Relaxed structures from a DFT study of the reaction Ti-O + H2O → Ti-OH + H-O of one molecule with one Ti-O bond in amorphous SrTiO3

They can include metastable forms, forms that only their symmetry keeps from distorting, and reference structures, such as a clean host or a free molecule. Many lattices were held, and may come from another functional. Learned potentials proposed many of the starting structures, and made any amorphous part.

A cell of the film with the gas or its products, at a minimum along the reaction's path (2 H, 64 O, 21 Sr and 21 Ti atoms), relaxed in r2SCAN+rVV10:
108
Lattice="11.2745 0.0599 0.3633 0.0563 11.0389 -0.1256 0.3775 -0.1313 12.0262" pbc="T T T"
Ti 0.414 0.642 0.154
Sr 3.351 2.135 0.401
O 2.128 11.01 0.506
O 0.668 2.532 0.674
O 2.411 8.285 0.655
O 4.952 9.788 0.699
Sr 8.681 10.257 0.664
O 7.123 1.143 0.94
O 5.558 3.717 0.904
O 5.782 6.499 1.222
Sr 3.273 6.008 1.417
Ti 6.069 8.402 1.389
O 0.683 5.284 1.488
Ti 3.244 9.591 1.499
O 8.091 4.924 1.623
Sr 9.132 2.499 1.752
Ti 9.831 5.602 1.764
Sr 0.233 8.816 1.859
O 10.587 0.285 2.047
Ti 0.963 3.578 2.353
O 2.751 3.569 2.354
Ti 6.343 5.071 2.362
O 7.207 9.214 2.51
O 4.292 1.431 2.694
O 4.196 8.364 2.743
O 9.967 7.054 2.814
O 2.158 9.896 2.986
O 10.144 4.334 3.174
O 0.484 2.013 3.346
O 6.435 3.236 3.312
O 4.644 5.094 3.26
Sr 6.506 0.5 3.36
Ti 4.561 3.089 3.361
O 6.991 6.091 3.793
O 1.124 7.399 3.811
Ti 10.407 0.45 3.998
O 8.854 1.328 3.958
Ti 2.77 8.337 4.137
Ti 11.15 6.036 4.186
O 10.276 9.729 4.174
O 0.916 4.473 4.261
Sr 8.313 8.137 4.516
Sr 2.659 0.682 4.759
Ti 5.362 6.461 4.845
O 3.522 6.883 4.936
Sr 8.032 4.141 5.033
O 4.192 2.74 5.114
O 5.16 0.252 5.417
Ti 11.431 2.761 5.519
O 10.075 6.399 5.511
O 7.556 10.376 5.492
O 2.59 9.393 5.559
H 6.586 10.601 5.614
O 11.107 0.844 5.758
O 6.07 7.829 5.787
Sr 2.885 4.732 5.921
O 5.334 5.229 6.062
O 1.545 2.754 6.221
O 9.951 3.309 6.325
H 7.933 9.83 6.259
O 6.903 2.508 6.429
Ti 5.209 1.71 6.506
Sr 11.464 8.761 6.513
Sr 8.865 1.029 6.988
O 9.084 9.179 7.074
Sr 4.661 9.56 7.099
O 1.05 6.465 7.202
O 7.715 4.925 7.437
O 3.547 0.961 7.461
Sr 10.136 5.23 7.819
O 6.023 0.598 8.036
Sr 5.912 6.577 8
O 5.04 2.997 8.108
Ti 6.914 3.525 8.148
Sr 1.463 1.891 8.399
O 3.6 7.781 8.418
O 3.13 4.915 8.536
Ti 2.284 6.577 8.514
Ti 8.468 8.676 8.688
O 6.7 8.759 8.701
O 0.38 9.289 8.654
O 8.276 2.568 8.905
O 10.401 0.986 8.956
Ti 4.561 1.095 9.084
O 8.92 6.978 9.179
Ti 4.26 4.03 9.731
O 6.088 4.654 9.659
O 4.283 10.535 9.656
O 10.937 3.572 9.774
O 3.307 2.399 9.944
Ti 10.895 10.639 9.984
O 1.537 6.751 10.129
O 9.068 9.812 10.084
Ti 9.679 2.374 10.163
O 1.21 0.395 10.332
Sr 2.485 9.186 10.38
Sr 6.454 10.225 10.638
Sr 10.651 7.648 10.705
O 5.749 1.648 10.755
Sr 1.198 4.487 11.083
O 3.666 4.594 11.326
Sr 7.731 5.7 11.326
O 8.445 3.203 11.426
O 10.159 1.14 11.572
O 11.323 9.681 11.837
Ti 6.88 2.396 11.965
O 10.323 5.733 12.011
O 7.541 8.258 11.97

A cell of the film after the reaction (2 H, 64 O, 21 Sr and 21 Ti atoms), relaxed in r2SCAN+rVV10:
108
Lattice="11.2745 0.0599 0.3633 0.0563 11.0389 -0.1256 0.3775 -0.1313 12.0262" pbc="T T T"
Ti 0.397 0.686 0.107
Sr 3.338 2.171 0.347
O 2.444 8.302 0.542
O 2.117 11.031 0.452
O 0.649 2.556 0.629
Sr 8.698 10.266 0.65
O 4.977 9.892 0.772
O 7.13 1.147 0.926
O 5.539 3.744 0.877
O 5.741 6.534 1.261
O 0.652 5.304 1.429
Sr 3.261 6.014 1.383
Ti 3.22 9.636 1.409
Ti 6.035 8.449 1.474
O 8.055 4.954 1.612
Ti 9.793 5.631 1.671
Sr 0.24 8.801 1.738
Sr 9.099 2.493 1.766
O 10.559 0.276 2.011
Ti 0.931 3.585 2.29
O 2.723 3.595 2.321
Ti 6.325 5.103 2.377
O 7.184 9.246 2.603
O 4.244 1.472 2.653
O 9.947 7.077 2.718
O 4.16 8.376 2.687
O 2.135 9.913 2.891
O 10.127 4.348 3.096
Sr 6.406 0.504 3.273
O 0.411 2.019 3.285
Ti 4.554 3.123 3.333
O 6.431 3.268 3.284
O 4.614 5.124 3.303
O 1.178 7.346 3.658
O 6.987 6.122 3.794
Ti 10.386 0.403 3.97
O 8.765 1.161 3.993
Ti 2.736 8.355 4.044
Ti 11.15 6.016 4.069
O 10.33 9.677 4.128
O 0.894 4.462 4.194
Sr 8.366 8.138 4.473
Sr 2.653 0.726 4.658
Ti 5.398 6.527 4.886
Sr 8.054 4.21 5.02
O 3.595 7.043 4.983
O 4.229 2.742 5.08
O 5.251 0.247 5.367
O 10.045 6.365 5.367
O 2.49 9.463 5.436
Ti 11.425 2.755 5.467
O 11.074 0.838 5.717
Sr 2.891 4.776 5.797
O 6.17 7.918 5.757
O 1.582 2.732 6.118
O 5.342 5.322 6.129
O 9.97 3.342 6.284
Ti 5.258 1.672 6.449
O 6.913 2.568 6.392
Sr 11.439 8.842 6.48
H 7.61 9.592 6.543
O 8.574 9.569 6.689
Sr 4.467 9.527 6.881
Sr 8.816 1.093 6.96
O 1.247 6.426 6.967
O 3.593 0.926 7.415
O 7.758 5.008 7.41
Sr 10.197 5.352 7.707
O 6.099 0.547 7.984
O 5.073 2.944 8.097
Ti 6.911 3.612 8.103
Sr 5.982 6.726 8.063
O 10.018 7.769 8.059
H 6.505 10.147 8.108
Sr 1.485 1.935 8.331
Ti 2.306 6.55 8.397
O 3.642 7.749 8.392
O 6.61 9.166 8.403
O 3.028 4.824 8.488
O 0.58 9.571 8.544
Ti 8.542 8.636 8.562
O 10.372 1.069 8.912
O 8.239 2.637 8.882
Ti 4.588 1.077 9.051
O 7.987 7.197 9.491
O 6.025 4.694 9.583
O 4.321 10.528 9.637
O 10.918 3.629 9.731
Ti 4.231 4.02 9.654
O 3.345 2.352 9.899
O 1.412 6.781 9.937
O 9.12 9.796 9.928
Ti 10.921 10.716 9.929
Ti 9.662 2.431 10.123
O 1.212 0.519 10.33
Sr 2.45 9.205 10.274
Sr 10.52 7.674 10.512
O 5.78 1.609 10.741
Sr 6.474 10.181 10.68
Sr 1.169 4.568 11.008
O 3.637 4.585 11.263
O 8.422 3.22 11.418
Sr 7.573 5.705 11.353
O 10.137 1.168 11.539
O 11.309 9.688 11.728
O 10.266 5.8 11.928
Ti 6.872 2.398 11.954
O 7.512 8.335 12.077

A cell of the film with the gas or its products, at a minimum along the reaction's path (2 H, 64 O, 21 Sr and 21 Ti atoms), relaxed in r2SCAN+rVV10:
108
Lattice="11.2745 0.0599 0.3633 0.0563 11.0389 -0.1256 0.3775 -0.1313 12.0262" pbc="T T T"
Ti 0.375 0.673 0.183
Sr 3.205 2.17 0.207
O 2.089 10.995 0.515
O 2.426 8.255 0.6
Sr 8.694 10.186 0.57
O 0.614 2.567 0.685
O 4.946 9.77 0.707
O 7.052 1.049 0.837
O 5.308 3.615 1.009
O 5.802 6.464 1.114
Sr 3.334 5.938 1.335
Ti 6.076 8.358 1.317
O 8.137 5.014 1.479
O 0.687 5.308 1.503
Ti 3.22 9.552 1.474
Ti 9.847 5.707 1.732
Sr 9.018 2.503 1.833
Sr 0.217 8.734 1.771
O 10.512 0.218 2.026
Ti 6.43 5.119 2.325
O 2.712 3.52 2.355
Ti 0.912 3.578 2.36
O 4.314 1.387 2.515
O 7.237 9.124 2.458
O 4.183 8.292 2.74
O 9.941 7.059 2.883
O 2.123 9.815 2.943
Ti 4.681 3.065 3.085
O 6.612 3.272 3.135
O 10.12 4.368 3.135
Sr 6.447 0.356 3.17
O 4.704 5.087 3.213
O 0.296 1.995 3.296
O 7.028 6.134 3.722
O 1.104 7.374 3.834
Ti 10.33 0.355 3.98
O 8.707 1.087 3.99
Ti 2.782 8.264 4.126
O 10.277 9.634 4.129
Ti 11.135 6.012 4.196
O 0.884 4.426 4.288
Sr 2.849 0.646 4.552
Sr 8.312 8.18 4.604
Ti 5.346 6.446 4.769
O 4.441 2.674 4.892
Sr 8.095 4.21 5.042
O 3.487 6.787 4.975
Ti 0.177 2.565 5.125
O 5.512 0.214 5.324
O 10.008 6.352 5.487
O 2.699 9.408 5.484
O 6.072 7.832 5.694
O 11.022 0.719 5.756
Sr 3.032 4.482 5.809
O 1.754 2.407 5.897
O 5.435 5.203 5.961
Ti 5.384 1.684 6.322
O 10.027 3.26 6.346
O 7.041 2.555 6.398
Sr 11.466 9.005 6.428
O 9.019 9.312 6.946
Sr 4.858 9.621 6.974
Sr 8.791 0.954 7.062
O 3.787 0.933 7.231
O 7.747 4.985 7.43
O 0.834 6.899 7.452
Sr 10.165 5.317 7.717
Sr 5.859 6.59 7.936
O 6.204 0.647 8.034
O 5.093 3.053 7.97
Sr 1.588 1.379 8.082
Ti 6.939 3.568 8.102
O 1.042 3.859 8.085
O 3.334 5.134 8.349
O 3.612 7.997 8.338
H 1.899 4.262 8.365
Ti 2.355 6.761 8.424
O 0.53 9.728 8.518
Ti 8.422 8.758 8.552
O 6.653 8.776 8.66
H 0.329 3.807 8.848
Ti 4.688 1.177 8.95
O 10.401 1.226 9.012
O 8.195 2.573 8.962
O 8.922 7.079 9.053
Ti 4.271 4.066 9.598
O 6.077 4.694 9.617
O 4.272 10.668 9.565
O 3.302 2.439 9.656
O 9.097 9.887 9.934
Ti 10.858 10.815 9.994
O 10.535 3.926 10.104
O 1.757 6.836 10.105
Ti 9.535 2.459 10.26
Sr 10.851 7.733 10.306
O 1.189 0.61 10.412
Sr 2.516 9.322 10.351
Sr 6.42 10.258 10.603
O 5.683 1.717 10.712
Sr 1.158 4.636 11.123
O 3.602 4.524 11.212
Sr 7.875 5.785 11.191
O 8.254 3.21 11.513
O 10.062 1.175 11.61
O 11.328 9.728 11.706
O 7.485 8.286 11.87
Ti 6.733 2.371 12.03
O 10.424 6.171 12.061

A cell of the film with the gas or its products, at a minimum along the reaction's path (2 H, 64 O, 21 Sr and 21 Ti atoms), relaxed in r2SCAN+rVV10:
108
Lattice="11.2745 0.0599 0.3633 0.0563 11.0389 -0.1256 0.3775 -0.1313 12.0262" pbc="T T T"
Ti 0.362 0.663 0.122
Sr 3.282 2.063 0.383
Sr 8.661 10.214 0.537
O 2.062 10.972 0.494
O 2.422 8.255 0.568
O 7.007 1.134 0.684
O 0.658 2.525 0.65
O 4.929 9.871 0.748
O 5.559 3.702 0.966
O 5.779 6.507 1.183
O 0.687 5.264 1.442
Sr 3.264 5.986 1.441
Ti 6.021 8.415 1.354
Ti 3.188 9.572 1.444
O 8.113 5.015 1.525
Ti 9.869 5.649 1.66
Sr 0.198 8.754 1.736
Sr 9.011 2.492 1.791
O 10.488 0.223 1.981
Ti 0.905 3.555 2.332
Ti 6.405 5.124 2.311
O 2.699 3.514 2.4
O 7.203 9.161 2.477
O 4.295 1.422 2.59
O 4.161 8.313 2.709
O 9.947 7.034 2.783
O 2.1 9.827 2.927
O 10.113 4.337 3.084
Sr 6.404 0.397 3.168
Ti 4.685 3.076 3.247
O 6.559 3.221 3.234
O 4.678 5.054 3.231
O 0.269 1.979 3.258
O 6.996 6.1 3.771
O 1.091 7.349 3.769
Ti 10.297 0.343 3.932
O 8.677 1.088 3.94
Ti 11.097 6.007 4.139
Ti 2.746 8.277 4.093
O 10.235 9.624 4.094
O 0.833 4.422 4.25
Sr 2.795 0.64 4.62
Sr 8.283 8.154 4.596
Ti 5.332 6.431 4.808
O 3.464 6.793 4.912
O 4.368 2.669 5.002
Sr 8.055 4.162 5.044
O 5.407 0.202 5.354
Ti 11.387 2.617 5.45
O 9.974 6.332 5.435
O 2.655 9.389 5.47
O 10.967 0.712 5.707
Sr 2.922 4.51 5.719
O 6.045 7.808 5.746
O 1.659 2.434 5.903
O 5.346 5.188 6
Ti 5.356 1.633 6.418
O 7.012 2.471 6.416
O 9.998 3.246 6.362
Sr 11.437 9.049 6.464
Sr 8.777 0.879 7.036
O 8.956 9.273 6.956
Sr 4.756 9.553 6.996
O 3.605 0.942 7.327
O 7.712 4.914 7.422
O 0.622 7.037 7.585
Sr 10.122 5.335 7.694
O 1.541 4.53 7.876
Sr 5.809 6.504 8.007
O 6.039 0.597 8.059
O 5.11 3.024 8.057
Ti 6.957 3.491 8.138
Sr 1.423 1.817 8.201
O 3.44 7.866 8.244
H 3.003 4.526 8.402
Ti 2.189 6.602 8.403
H 0.797 4.23 8.456
O 0.499 9.625 8.527
Ti 8.347 8.717 8.565
O 3.71 5.184 8.681
O 6.573 8.755 8.698
O 10.369 1.092 8.936
Ti 4.487 1.178 8.964
O 8.209 2.47 8.979
O 8.823 7.032 9.074
O 3.2 2.524 9.732
O 4.232 10.713 9.741
O 10.886 3.671 9.783
O 6.279 4.6 9.756
Ti 4.532 3.895 9.947
O 9.049 9.841 9.93
Ti 10.857 10.732 9.955
O 1.712 6.735 10.105
Ti 9.659 2.43 10.176
O 1.178 0.54 10.35
Sr 10.809 7.666 10.287
Sr 2.476 9.245 10.275
O 5.556 2.024 10.645
Sr 6.41 10.327 10.595
Sr 1.274 4.481 11.048
Sr 7.848 5.857 11.254
O 3.744 4.46 11.437
O 8.467 3.292 11.452
O 10.102 1.168 11.565
O 11.29 9.674 11.693
Ti 6.848 2.521 11.866
O 10.391 5.962 11.941
O 7.419 8.331 11.893

A cell of the film after the reaction (2 H, 64 O, 21 Sr and 21 Ti atoms), relaxed in r2SCAN+rVV10:
108
Lattice="11.2745 0.0599 0.3633 0.0563 11.0389 -0.1256 0.3775 -0.1313 12.0262" pbc="T T T"
Ti 0.335 0.638 0.032
Sr 8.664 10.21 0.406
O 2.061 10.946 0.407
O 7.033 1.153 0.544
Sr 3.245 2.054 0.528
O 2.432 8.231 0.508
O 0.64 2.486 0.626
O 4.906 9.911 0.664
O 5.657 3.628 1.022
O 5.678 6.518 1.106
Ti 5.987 8.434 1.233
O 8.043 5.127 1.435
O 0.626 5.258 1.386
Ti 3.17 9.585 1.365
Sr 3.137 6 1.541
Ti 9.823 5.671 1.598
Sr 0.186 8.738 1.639
Sr 8.918 2.464 1.822
O 10.496 0.162 1.919
Ti 6.358 5.188 2.192
Ti 0.791 3.558 2.29
O 7.189 9.141 2.355
O 2.561 3.507 2.55
O 4.279 1.427 2.653
O 9.908 7.06 2.733
O 4.153 8.397 2.652
O 2.068 9.855 2.855
O 10.001 4.37 2.999
Sr 6.344 0.317 3.109
O 4.676 5.006 3.196
Ti 4.798 3.066 3.28
O 6.619 3.147 3.311
O 11.362 2.064 3.563
O 6.957 6.165 3.682
O 1.079 7.322 3.74
Ti 10.272 0.279 3.874
O 8.604 0.886 3.9
Ti 2.713 8.356 4.021
Ti 10.978 6.053 4.111
O 10.312 9.563 4.063
O 0.623 4.438 4.214
Sr 8.278 8.235 4.505
Sr 2.694 0.721 4.592
Ti 5.362 6.53 4.746
O 3.507 6.872 4.771
O 4.355 2.719 5.032
Sr 7.842 4.27 5.18
Sr 2.82 4.598 5.294
O 5.406 0.248 5.39
Ti 11.244 2.622 5.397
O 9.883 6.387 5.44
O 2.627 9.445 5.413
O 10.921 0.723 5.644
O 6.061 7.898 5.695
O 1.53 2.547 5.845
O 5.438 5.265 5.926
O 9.845 3.232 6.322
Ti 5.255 1.669 6.423
Sr 11.43 8.915 6.422
O 6.925 2.521 6.533
O 8.981 9.324 6.897
Sr 8.771 0.886 7
Sr 4.705 9.613 7.005
O 3.556 1.132 7.318
O 0.729 6.745 7.473
O 2.544 4.592 7.743
Sr 10.091 5.232 7.726
O 7.65 4.782 7.791
H 3.427 4.181 7.926
Sr 5.909 6.56 7.921
O 3.47 7.786 8.032
O 5.941 0.86 8.156
Sr 1.377 2.139 8.192
Ti 6.872 3.303 8.34
O 4.98 3.35 8.264
Ti 2.319 6.462 8.291
Ti 8.383 8.774 8.511
O 0.484 9.466 8.451
O 6.604 8.848 8.601
O 10.449 1.084 8.847
Ti 4.338 1.237 9.049
O 8.856 7.071 8.982
O 8.132 2.203 9.162
O 4.293 5.701 9.547
O 4.178 10.622 9.522
O 10.845 3.667 9.692
Ti 10.929 10.718 9.824
O 3.127 2.583 9.857
O 9.073 9.887 9.861
O 1.812 6.635 10.021
O 1.214 0.491 10.239
Ti 9.672 2.393 10.196
Ti 4.549 3.879 10.207
H 3.796 6.199 10.218
Sr 10.898 7.603 10.186
Sr 2.463 9.193 10.204
O 6.444 4.099 10.267
Sr 6.388 10.432 10.51
O 5.393 1.854 10.764
Sr 1.239 4.414 11.002
Sr 7.904 5.866 11.151
O 10.177 1.098 11.515
O 8.634 3.266 11.532
O 11.325 9.626 11.608
Ti 6.868 2.589 11.731
O 3.657 4.34 11.696
O 7.367 8.327 11.773
O 10.381 5.984 11.877

A cell of the film with the gas or its products, at a minimum along the reaction's path (2 H, 64 O, 21 Sr and 21 Ti atoms), relaxed in r2SCAN+rVV10:
108
Lattice="11.5329 0.0916 -0.0986 0.0963 11.2279 0.1256 -0.1031 0.1355 11.4863" pbc="T T T"
Ti 9.336 8.48 0.092
Sr 7.635 3.308 0.303
O 10.228 3.441 0.276
O 7.932 9.775 0.346
Sr 5.558 0.065 0.387
Ti 4.253 3.288 0.38
Ti 3.6 8.855 0.36
O 3.751 6.97 0.818
O 5.464 4.627 0.876
O 9.713 6.852 0.92
O 0.209 11.082 1.006
O 8.534 1.085 1.052
Ti 10.227 5.054 1.248
O 4.298 1.878 1.509
O 1.61 9.05 1.506
O 1.103 2.55 1.665
O 4.143 9.85 1.794
Sr 2.347 0.413 1.968
Ti 8.4 10.736 1.996
Sr 1.561 6.621 2.07
O 6.209 7.038 2.093
O 9.743 9.315 2.075
O 3.073 4.465 2.233
O 8.705 4.695 2.151
Ti 4.806 5.957 2.216
Ti 0.137 9.54 2.518
Sr 10.486 1.772 2.575
O 11.415 4.946 2.624
O 6.753 10.852 2.714
Sr 8.538 7.284 3.117
Ti 1.75 3.586 3.172
O 0.234 8.114 3.628
O 7.261 2.192 3.691
Sr 4.887 2.566 3.75
O 5.536 4.849 3.705
O 3.936 6.842 3.737
O 0.51 10.872 3.689
Sr 5.164 9.224 3.773
O 9.086 11.329 3.751
O 2.601 2.286 4.08
Ti 7.308 0.588 4.37
O 0.101 2.881 4.378
Sr 7.847 4.397 4.401
O 1.594 5.025 4.537
Ti 11.265 4.663 4.767
O 9.873 5.974 4.836
O 7.64 9.16 4.795
O 5.42 0.374 4.851
Ti 5.213 6.126 5.029
O 6.987 6.632 5.057
Sr 10.19 9.659 5.178
Sr 1.885 0.367 5.461
Sr 1.879 7.393 5.469
O 3.135 9.491 5.496
O 9.579 3.481 5.741
O 4.961 7.726 6.067
O 7.564 1.016 6.237
Ti 7.089 8.209 6.225
H 9.862 2.696 6.293
H 9.178 4.131 6.444
Sr 2.56 3.881 6.53
O 4.922 5.131 6.523
O 11.358 7.899 6.506
O 4.776 2.424 6.725
O 0.021 4.965 6.696
Ti 10.306 6.478 6.741
Ti 5.469 0.788 6.758
O 11.509 10.939 6.759
O 6.109 9.763 6.95
O 8.745 8.014 7.005
Ti 4.222 9.408 6.961
O 8.527 5.197 7.292
O 1.496 1.827 7.424
O 2.675 6.103 7.527
O 3.945 11.187 7.511
O 9.996 1.928 7.681
Ti 4.412 6.565 7.836
Ti 0.034 0.911 7.942
Ti 8.17 1.159 8.098
O 6.525 7.202 8.175
O 3.837 8.331 8.335
O 6.302 0.825 8.47
Sr 6.087 3.738 8.538
O 10.229 6.532 8.628
Sr 10.633 9.061 8.552
Ti 8.188 6.492 8.665
O 8.931 10.896 8.898
Sr 10.042 4.061 9.055
Sr 6.797 9.639 9.284
Sr 2.922 1.366 9.371
O 8.159 2.439 9.437
O 4.585 5.658 9.385
O 0.499 11.05 9.557
O 7.724 5.277 9.936
O 0.3 2.5 10.027
Sr 2.192 6.256 10.006
O 8.409 7.973 10.044
O 5.13 2.587 10.594
O 1.921 8.572 10.624
Sr 9.949 0.95 10.675
O 2.569 3.643 10.888
O 4.994 9.191 10.889
O 10.717 9.318 10.937
Sr 6.017 6.847 11.008
Ti 1.044 10.13 11.165
O 2.71 10.993 11.263
Ti 0.745 3.483 11.47
O 0.42 5.292 11.509

A cell of the film with the gas or its products, at a minimum along the reaction's path (2 H, 64 O, 21 Sr and 21 Ti atoms), relaxed in r2SCAN+rVV10:
108
Lattice="11.5329 0.0916 -0.0986 0.0963 11.2279 0.1256 -0.1031 0.1355 11.4863" pbc="T T T"
Ti 9.295 8.483 0.115
O 10.21 3.468 0.292
Ti 3.607 8.903 0.342
Sr 5.564 0.115 0.392
Ti 4.23 3.304 0.422
Sr 7.651 3.35 0.429
O 7.934 9.803 0.375
O 5.489 4.647 0.838
O 3.809 7.017 0.792
O 9.561 6.804 0.906
O 0.184 11.094 1.019
O 8.541 1.099 1.129
Ti 10.25 5.095 1.257
O 1.604 9.113 1.537
O 4.291 1.909 1.567
O 1.065 2.619 1.703
O 4.142 9.89 1.784
Sr 2.317 0.451 1.963
O 6.279 7.079 1.998
O 9.735 9.293 2.132
Ti 8.387 10.738 2.055
O 3.163 4.473 2.204
Ti 4.916 5.977 2.192
Sr 1.753 6.756 2.174
O 8.902 4.608 2.349
O 0.046 5.093 2.627
Ti 0.124 9.583 2.555
Sr 10.365 1.871 2.719
O 6.731 10.91 2.746
Ti 1.793 3.66 3.104
Sr 8.454 7.201 3.123
O 7.231 2.251 3.717
O 5.684 4.903 3.67
O 4.034 6.882 3.682
O 0.307 8.175 3.697
O 0.479 10.948 3.703
Sr 4.877 2.66 3.788
Sr 5.154 9.287 3.783
O 9.036 11.312 3.802
O 2.559 2.379 4.113
Ti 7.277 0.662 4.401
O 0.127 3.219 4.351
O 1.751 5.261 4.465
Ti 11.438 5.061 4.557
O 9.852 6.035 4.816
O 7.6 9.133 4.792
O 5.387 0.447 4.887
Sr 7.989 4.308 4.893
Ti 5.247 6.132 5.011
O 7.017 6.613 5.133
H 10.571 2.766 5.15
Sr 10.146 9.606 5.189
O 9.629 2.47 5.266
Sr 1.879 0.378 5.487
O 3.175 9.551 5.472
Sr 1.917 7.508 5.592
O 4.946 7.722 6.061
H 9.602 2.126 6.203
Ti 7.074 8.218 6.244
O 7.463 1.124 6.31
Sr 2.462 3.889 6.492
O 4.901 5.116 6.483
O 11.324 7.86 6.535
O -0.016 4.947 6.573
Ti 5.419 0.824 6.801
O 4.674 2.437 6.832
Ti 10.274 6.419 6.774
O 11.459 10.947 6.765
O 8.713 8.058 7.049
Ti 4.223 9.424 6.97
O 6.087 9.787 6.961
O 8.508 5.253 7.268
O 1.414 1.835 7.418
O 2.643 6.063 7.534
O 3.895 11.18 7.536
O 9.905 1.919 7.731
Ti 4.382 6.537 7.81
Ti -0.034 0.908 7.963
Ti 8.091 1.168 8.182
O 6.48 7.213 8.201
O 3.752 8.303 8.284
O 6.226 0.816 8.535
Sr 6.015 3.716 8.64
O 10.214 6.506 8.643
Sr 10.582 9.043 8.582
Ti 8.153 6.496 8.662
O 8.883 10.903 8.946
Sr 9.958 4.037 9.033
Sr 6.787 9.644 9.291
Sr 2.889 1.395 9.365
O 4.552 5.65 9.37
O 8.09 2.431 9.528
O 0.441 11.044 9.57
O 7.694 5.275 9.927
O 0.251 2.504 10.008
Sr 2.177 6.282 10.019
O 8.398 7.99 10.048
O 5.084 2.574 10.638
Sr 9.912 0.961 10.726
O 1.913 8.592 10.655
O 2.543 3.617 10.925
Sr 5.986 6.88 10.95
O 4.982 9.255 10.856
O 10.702 9.286 10.979
Ti 1.015 10.146 11.186
O 2.672 11.027 11.263
Ti 0.694 3.497 11.443
O 0.386 5.286 11.418

A cell of the film with the gas or its products, at a minimum along the reaction's path (2 H, 64 O, 21 Sr and 21 Ti atoms), relaxed in r2SCAN+rVV10:
108
Lattice="11.5329 0.0916 -0.0986 0.0963 11.2279 0.1256 -0.1031 0.1355 11.4863" pbc="T T T"
Ti 0.779 3.334 0.061
Ti 9.353 8.501 0.122
O 0.539 5.151 0.152
O 10.216 3.453 0.268
Ti 4.201 3.27 0.376
Sr 7.635 3.265 0.379
Ti 3.57 8.776 0.37
O 7.964 9.844 0.354
Sr 5.598 11.223 0.485
O 3.703 6.901 0.846
O 5.457 4.559 0.902
O 9.774 6.884 0.942
O 0.272 11.018 0.967
O 8.653 1.101 1.171
Ti 10.167 5.059 1.25
O 4.237 1.813 1.441
O 1.602 8.97 1.464
O 1.054 2.553 1.758
O 4.118 9.802 1.789
Sr 2.312 0.383 1.95
O 8.61 4.752 2.02
Ti 8.429 10.738 2.036
Sr 1.512 6.546 2.118
O 6.121 7.048 2.089
O 9.752 9.3 2.097
O 3.149 4.408 2.247
Ti 4.763 5.893 2.259
Ti 0.153 9.522 2.498
O 6.758 10.912 2.716
O 11.227 4.859 2.76
Sr 10.3 1.97 2.907
Sr 8.343 7.064 3.025
Ti 1.84 3.511 3.235
Sr 4.995 2.55 3.537
O 0.293 8.108 3.644
O 7.351 2.209 3.691
O 0.514 10.859 3.656
O 5.617 4.826 3.753
O 3.958 6.783 3.777
Sr 5.186 9.222 3.75
O 9.085 11.266 3.849
O 2.779 2.231 4.066
Ti 7.33 0.62 4.386
O 1.617 5.049 4.469
O 0.444 2.834 4.577
Ti 11.245 4.561 4.727
O 7.632 9.009 4.743
O 5.46 0.396 4.868
O 9.786 6.174 4.943
O 9.658 3.39 5.022
Ti 5.302 6.11 5.046
Sr 10.191 9.445 5.116
H 8.849 6.069 5.24
O 7.119 6.475 5.196
Sr 1.86 0.359 5.428
Sr 7.438 3.905 5.501
Sr 1.954 7.39 5.455
O 3.198 9.508 5.458
H 9.907 2.773 5.747
O 5.057 7.745 6.026
O 7.535 1.251 6.237
Ti 7.134 8.191 6.253
Sr 2.561 3.83 6.46
O 11.503 4.96 6.57
O 5.047 5.142 6.564
O 11.463 7.83 6.597
O 4.896 2.524 6.715
O 11.433 10.917 6.697
Ti 5.487 0.851 6.763
Ti 10.404 6.437 6.916
Ti 4.286 9.444 6.917
O 6.187 9.774 6.949
O 8.791 8.025 7.064
O 1.432 1.798 7.397
O 8.563 5.256 7.357
O 2.724 6.047 7.481
O 3.974 11.226 7.474
O 9.947 2.005 7.556
Ti 4.434 6.565 7.849
Ti -0.057 0.899 7.866
Ti 8.201 1.2 8.106
O 6.526 7.199 8.219
O 3.839 8.342 8.25
O 6.329 0.825 8.464
Sr 10.651 9.098 8.539
Sr 6.007 3.703 8.724
Ti 8.172 6.492 8.731
O 10.297 6.517 8.746
O 8.984 10.934 8.877
Sr 10.015 4.003 9.019
Sr 6.819 9.649 9.302
Sr 2.754 1.375 9.408
O 4.549 5.679 9.415
O 8.17 2.424 9.479
O 0.5 11.066 9.512
O 7.691 5.255 9.97
Sr 2.134 6.208 10
O 0.283 2.499 10.069
O 8.384 7.966 10.106
O 5.055 2.544 10.582
O 1.933 8.531 10.576
Sr 9.973 0.931 10.744
O 2.513 3.644 10.919
O 4.978 9.116 10.896
O 10.708 9.326 10.912
Sr 5.992 6.818 11.053
Ti 1.059 10.099 11.123
O 2.719 10.95 11.245
